Relaxed crystal structures

BaY4Si5O17 (P21/m), relaxed in r2SCAN:
{"group": "P2_1/m", "cell": {"a": 5.542, "b": 19.794, "c": 6.881, "beta": 106.65}, "sites": [["Ba", "2e", 0.2433, 0.25, 0.3107], ["Y", "4f", 0.3011, 0.0389, 0.6182], ["Y", "4f", 0.3523, 0.6584, 0.0185], ["Si", "2e", 0.0644, 0.25, 0.7807], ["Si", "4f", 0.1968, 0.0608, 0.0956], ["Si", "4f", 0.2284, 0.6358, 0.4927], ["O", "2a", 0, 0, 0], ["O", "2e", 0.3559, 0.25, 0.9186], ["O", "2e", 0.8665, 0.25, 0.9142], ["O", "4f", 0.0184, 0.1837, 0.6304], ["O", "4f", 0.0437, 0.1284, 0.1151], ["O", "4f", 0.1031, 0.5635, 0.5188], ["O", "4f", 0.3624, 0.6735, 0.703], ["O", "4f", 0.3696, 0.0732, 0.9412], ["O", "4f", 0.3741, 0.0342, 0.3131], ["O", "4f", 0.4194, 0.6295, 0.3516]]}

BaSnSi3O9 (P-6c2), relaxed in r2SCAN:
{"group": "P-6c2", "cell": {"a": 6.753, "c": 9.888}, "sites": [["Ba", "2a", 0, 0, 0], ["Sn", "2c", "1/3", "2/3", 0], ["Si", "6k", 0.4479, 0.0503, 0.25], ["O", "6k", 0.4173, 0.2774, 0.25], ["O", "12l", 0.0873, 0.41, 0.1144]]}

BaSnSi3O9 (P-6c2), relaxed in LDA:
{"group": "P-6c2", "cell": {"a": 6.669, "c": 9.839}, "sites": [["Ba", "2a", 0, 0, 0], ["Sn", "2c", "1/3", "2/3", 0], ["Si", "6k", 0.4447, 0.0491, 0.25], ["O", "6k", 0.4153, 0.279, 0.25], ["O", "12l", 0.0882, 0.4055, 0.1137]]}

BaNd2ZnO5 (I4/mcm), relaxed in r2SCAN:
{"group": "I4/mcm", "cell": {"a": 6.771, "c": 11.561}, "sites": [["Ba", "4a", 0, 0, 0.25], ["Nd", "8h", 0.1726, 0.6726, 0], ["Zn", "4b", 0, 0.5, 0.25], ["O", "4c", 0, 0, 0], ["O", "16l", 0.1442, 0.6442, 0.3687]]}

Ba2SiO4 (Pnma), relaxed in r2SCAN:
{"group": "Pnma", "cell": {"a": 7.521, "b": 5.802, "c": 10.257}, "sites": [["Ba", "4c", 0.0086, 0.25, 0.1943], ["Ba", "4c", 0.3389, 0.25, 0.9155], ["Si", "4c", 0.272, 0.25, 0.5794], ["O", "4c", 0.1941, 0.25, 0.4291], ["O", "4c", 0.4885, 0.25, 0.584], ["O", "8d", 0.1929, 0.0189, 0.6498]]}

BaYZn3GaO7 (P63mc), relaxed in r2SCAN:
{"group": "P6_3mc", "cell": {"a": 6.336, "c": 10.304}, "sites": [["Ba", "2b", "1/3", "2/3", 0], ["Y", "2b", "1/3", "2/3", 0.3488], ["Zn", "6c", 0.1708, 0.8292, 0.6643], ["Ga", "2a", 0, 0, 0.4137], ["O", "2a", 0, 0, 0.2326], ["O", "6c", 0.1588, 0.8412, 0.4719], ["O", "6c", 0.4929, 0.5071, 0.2144]]}

LiBa4Sb3O12 (Im-3m), relaxed in r2SCAN:
{"group": "Im-3m", "cell": {"a": 8.239}, "sites": [["Li", "2a", 0, 0, 0], ["Ba", "8c", 0.25, 0.25, 0.25], ["Sb", "6b", 0, 0.5, 0.5], ["O", "12d", 0.25, 0, 0.5], ["O", "12e", 0.269, 0, 0]]}

LiBa4Ta3O12 (Im-3m), relaxed in r2SCAN:
{"group": "Im-3m", "cell": {"a": 8.217}, "sites": [["Li", "2a", 0, 0, 0], ["Ba", "8c", 0.25, 0.25, 0.25], ["Ta", "6b", 0, 0.5, 0.5], ["O", "12d", 0.25, 0, 0.5], ["O", "12e", 0.2675, 0, 0]]}

BaNdInO4 (P21/c), relaxed in r2SCAN:
{"group": "P2_1/c", "cell": {"a": 9.132, "b": 6.081, "c": 8.291, "beta": 103.38}, "sites": [["Ba", "4e", 0.1465, 0.2486, 0.0288], ["Nd", "4e", 0.4525, 0.7475, 0.6068], ["In", "4e", 0.1678, 0.7443, 0.2938], ["O", "4e", 0.0141, 0.0137, 0.2273], ["O", "4e", 0.1819, 0.6928, 0.0475], ["O", "4e", 0.3492, 0.0075, 0.8753], ["O", "4e", 0.3865, 0.5471, 0.831]]}

BaTiO3 (Pm-3m), relaxed in r2SCAN:
{"group": "Pm-3m", "cell": {"a": 3.994}, "sites": [["Ba", "1a", 0, 0, 0], ["Ti", "1b", 0.5, 0.5, 0.5], ["O", "3c", 0, 0.5, 0.5]]}

NaBa4Sb3O12 (Im-3m), relaxed in r2SCAN:
{"group": "Im-3m", "cell": {"a": 8.3}, "sites": [["Na", "2a", 0, 0, 0], ["Ba", "8c", 0.25, 0.25, 0.25], ["Sb", "6b", 0, 0.5, 0.5], ["O", "12d", 0.25, 0, 0.5], ["O", "12e", 0.2724, 0, 0]]}
